Relaxed point defects in MnFe6Al (Cmmm)

Each is one defect in a periodic cell, named by the atoms that it adds and removes. Nearby atoms may have rearranged, and its site needn't be the most stable one. Unless it was free, the lattice is the bulk crystal's, which may come from another functional.

One Fe vacancy (Al12Fe71Mn12, net moment 118.8 μB), relaxed in r2SCAN:
95
Lattice="0 -10.2756 0 0 0 -10.2803 10.8695 5.1378 0" pbc="T T T"
Fe 1.863 -9.003 -8.996
Fe 1.79 -6.431 -8.997
Fe 5.447 -6.417 -8.991
Fe 5.447 -3.859 -8.991
Fe 9.007 -3.865 -8.996
Fe 1.79 -3.845 -8.997
Fe 1.863 -1.273 -8.996
Fe 5.423 -1.279 -8.991
Fe 9.08 -1.293 -8.997
Fe 5.423 1.279 -8.991
Fe 9.08 1.293 -8.997
Fe 9.007 3.865 -8.996
Mn 0 0 -7.838
Fe 0 -7.716 -7.716
Fe 3.637 -7.699 -7.697
Al 0 -5.138 -7.717
Mn 3.616 -5.138 -7.729
Al 7.231 -5.138 -7.709
Fe 0 -2.56 -7.716
Fe 3.637 -2.576 -7.697
Fe 7.232 -2.561 -7.697
Al 3.638 0 -7.709
Mn 7.253 0 -7.729
Fe 7.232 2.561 -7.697
Fe 1.811 -8.991 -6.435
Fe 1.801 -6.423 -6.425
Fe 5.439 -6.422 -6.417
Fe 1.801 -3.852 -6.425
Fe 5.439 -3.853 -6.417
Fe 9.058 -3.853 -6.435
Fe 1.811 -1.284 -6.435
Fe 5.431 -1.285 -6.417
Fe 9.069 -1.285 -6.425
Fe 5.431 1.285 -6.417
Fe 9.069 1.285 -6.425
Fe 9.058 3.853 -6.435
Al 0 -7.723 -5.14
Al 3.616 -7.693 -5.14
Fe 0 -5.138 -5.14
Fe 3.614 -5.138 -5.14
Fe 7.253 -5.138 -5.14
Al 0 -2.553 -5.14
Al 3.616 -2.582 -5.14
Al 7.254 -2.556 -5.14
Fe 0 0 -5.14
Fe 3.616 0 -5.14
Fe 7.255 0 -5.14
Al 7.254 2.556 -5.14
Fe 1.801 -6.423 -3.855
Fe 5.439 -6.422 -3.863
Fe 1.801 -3.852 -3.855
Fe 5.439 -3.853 -3.863
Fe 5.431 -1.285 -3.863
Fe 9.069 -1.285 -3.855
Fe 5.431 1.285 -3.863
Fe 9.069 1.285 -3.855
Fe 1.811 -8.991 -3.846
Fe 9.058 -3.853 -3.846
Fe 1.811 -1.284 -3.846
Fe 9.058 3.853 -3.846
Fe 0 -7.716 -2.564
Fe 3.637 -7.699 -2.584
Al 0 -5.138 -2.563
Mn 3.616 -5.138 -2.551
Al 7.231 -5.138 -2.571
Fe 0 -2.56 -2.564
Fe 3.637 -2.576 -2.584
Fe 7.232 -2.561 -2.584
Al 3.638 0 -2.571
Mn 7.253 0 -2.551
Fe 7.232 2.561 -2.584
Mn 0 0 -2.442
Fe 1.863 -9.003 -1.285
Fe 1.79 -6.431 -1.283
Fe 5.447 -6.417 -1.289
Fe 5.447 -3.859 -1.289
Fe 9.007 -3.865 -1.285
Fe 1.79 -3.845 -1.283
Fe 1.863 -1.273 -1.285
Fe 5.423 -1.279 -1.289
Fe 9.08 -1.293 -1.283
Fe 5.423 1.279 -1.289
Fe 9.08 1.293 -1.283
Fe 9.007 3.865 -1.285
Mn 0 -7.854 0
Mn 3.637 -7.676 0
Fe 0 -5.138 0
Fe 3.616 -5.138 0
Fe 7.23 -5.138 0
Mn 3.637 -2.599 0
Mn 7.232 -2.539 0
Mn 0 -2.422 0
Fe 3.64 0 0
Fe 7.254 0 0
Mn 7.232 2.539 0
